Relaxed structures: ScRuGa

One point defect at a time was put into ScRuGa: Sc vacancy; Ru-on-Ga antisite (next to 3 Ru and 6 Sc); Sc-on-Ru antisite. The perfect cell has 27 atoms. Its lattice was held, and the atoms relaxed.

A neutral Sc vacancy in ScRuGa (P-62m), 27-atom cell, relaxed in r2SCAN:
26
Lattice="-3.5643 -6.1735 3.3134 7.1285 0 3.3134 -3.5643 6.1735 3.3134" pbc="T T T"
Ru -0.926 1.604 1.591
Ru -1.04 -1.663 1.681
Ru 1.96 0.069 1.681
Sc 1.343 -2.326 3.245
Sc -2.261 -3.812 3.323
Ga -0.013 0.022 3.305
Sc 4.432 0.052 3.323
Ga -3.437 5.952 3.3
Sc -2.763 -0.142 3.368
Sc 1.505 2.322 3.368
Ga -3.51 2.175 4.772
Ga -0.128 4.127 4.772
Ga 0.026 -4.089 4.924
Ga 3.528 -2.067 4.924
Ru -5.177 0.054 4.931
Ru 2.542 4.51 4.931
Ru 2.616 -4.531 4.988
Ru -0.939 -1.677 4.979
Ru 1.922 -0.025 4.979
Ru -0.949 1.644 4.983
Ga -3.792 -2.137 5.254
Ga 3.747 2.216 5.254
Sc 1.361 -2.357 6.65
Ga 0.004 -0.007 6.636
Sc -2.704 0.064 6.575
Sc 1.296 2.374 6.575

A neutral Sc vacancy in ScRuGa (P-62m), 27-atom cell, relaxed in PBEsol:
26
Lattice="-3.5425 -6.1358 3.2851 7.085 0 3.2851 -3.5425 6.1358 3.2851" pbc="T T T"
Ru -0.914 1.583 1.574
Ru -1.038 -1.654 1.671
Ru 1.952 0.072 1.671
Sc 1.334 -2.31 3.216
Sc -2.247 -3.801 3.296
Sc -2.737 -0.139 3.338
Ga -0.009 0.015 3.287
Sc 4.415 0.046 3.296
Sc 1.489 2.301 3.338
Ga -3.4 5.889 3.265
Ga -3.489 2.172 4.72
Ga -0.136 4.108 4.72
Ga 0.03 -4.058 4.892
Ga 3.499 -2.055 4.892
Ru -0.952 -1.671 4.941
Ru 1.923 -0.011 4.941
Ru -5.127 0.063 4.882
Ru -0.948 1.642 4.938
Ru 2.509 4.472 4.882
Ru 2.601 -4.505 4.954
Ga -3.755 -2.123 5.202
Ga 3.716 2.19 5.202
Sc -2.689 0.082 6.517
Sc 1.273 2.369 6.517
Sc 1.348 -2.335 6.606
Ga 0.004 -0.006 6.579

A neutral Ru-on-Ga antisite (next to 3 Ru and 6 Sc) in ScRuGa (P-62m), 27-atom cell, relaxed in r2SCAN:
{"group": "R3", "cell": {"a": 12.347, "c": 9.94}, "sites": [["Ga", "3a", 0, 0, 0.5092], ["Ga", "3a", 0, 0, 0.8234], ["Ga", "9b", 0.0012, 0.3359, 0.6667], ["Ga", "9b", 0.0014, 0.6668, 0.8333], ["Ru", "3a", 0, 0, 0.1663], ["Ru", "9b", 0.0869, 0.5113, 0.4984], ["Ru", "9b", 0.0871, 0.5104, 0.8344], ["Ru", "9b", 0.0878, 0.5114, 0.1676], ["Sc", "9b", 0.1958, 0.1219, 0.9981], ["Sc", "9b", 0.1964, 0.122, 0.3353], ["Sc", "9b", 0.2054, 0.7484, 0.3333]]}

A neutral Ru-on-Ga antisite (next to 3 Ru and 6 Sc) in ScRuGa (P-62m), 27-atom cell, relaxed in PBEsol:
{"group": "R3", "cell": {"a": 12.272, "c": 9.855}, "sites": [["Ga", "3a", 0, 0, 0.5103], ["Ga", "3a", 0, 0, 0.8223], ["Ga", "9b", 0.0012, 0.3361, 0.6668], ["Ga", "9b", 0.0014, 0.6668, 0.8333], ["Ru", "3a", 0, 0, 0.1667], ["Ru", "9b", 0.0874, 0.5119, 0.4984], ["Ru", "9b", 0.0881, 0.5112, 0.8344], ["Ru", "9b", 0.0882, 0.5118, 0.1676], ["Sc", "9b", 0.1961, 0.122, 0.9978], ["Sc", "9b", 0.1965, 0.1221, 0.3354], ["Sc", "9b", 0.2053, 0.749, 0.3333]]}

A neutral Sc-on-Ru antisite in ScRuGa (P-62m), 27-atom cell, relaxed in r2SCAN:
27
Lattice="-3.5643 -6.1735 3.3134 7.1285 0 3.3134 -3.5643 6.1735 3.3134" pbc="T T T"
Ru -0.965 -1.576 1.634
Ru 1.847 0.048 1.634
Sc -0.954 1.652 1.735
Sc -2.02 -3.763 3.294
Sc 1.397 -2.42 3.269
Sc -2.78 -0.123 3.343
Sc 4.269 -0.132 3.294
Sc 1.497 2.346 3.343
Sc -2.285 3.957 3.327
Ga 0.052 -0.091 3.414
Ga -3.505 2.053 4.813
Ga -0.026 4.062 4.813
Ru 2.604 -4.511 4.925
Ru -5.219 0.041 4.939
Ru 2.574 4.54 4.939
Ga 0.081 -4.119 5.045
Ga 3.527 -2.13 5.045
Ru -0.911 -1.678 5.019
Ru 1.909 -0.05 5.019
Ru -0.931 1.613 4.955
Ga -3.538 -2.025 5.055
Ga 3.523 2.052 5.055
Sc 1.316 -2.279 6.643
Ga -0.017 0.03 6.631
Sc -2.745 0.052 6.622
Sc 1.328 2.403 6.622
Ga -0.027 0.047 9.822

A neutral Sc-on-Ru antisite in ScRuGa (P-62m), 27-atom cell, relaxed in PBEsol:
27
Lattice="-3.5425 -6.1358 3.2851 7.085 0 3.2851 -3.5425 6.1358 3.2851" pbc="T T T"
Ru -0.957 -1.586 1.617
Ru 1.852 0.036 1.617
Sc -0.963 1.668 1.706
Sc 1.388 -2.404 3.247
Sc -2.014 -3.748 3.267
Sc -2.748 -0.112 3.312
Sc 4.253 -0.13 3.267
Sc 1.471 2.324 3.312
Sc -2.267 3.926 3.298
Ga 0.048 -0.084 3.365
Ga -3.489 2.043 4.779
Ga -0.025 4.043 4.779
Ru 2.587 -4.481 4.885
Ru -5.177 0.038 4.899
Ru -0.926 1.605 4.917
Ru 2.555 4.502 4.899
Ga 0.072 -4.095 5.004
Ga 3.51 -2.11 5.004
Ga -3.509 -2.003 5.008
Ru -0.909 -1.67 4.975
Ru 1.901 -0.047 4.975
Ga 3.489 2.037 5.008
Sc 1.307 -2.264 6.581
Ga -0.014 0.025 6.58
Sc -2.721 0.058 6.57
Sc 1.311 2.385 6.57
Ga -0.025 0.044 9.753
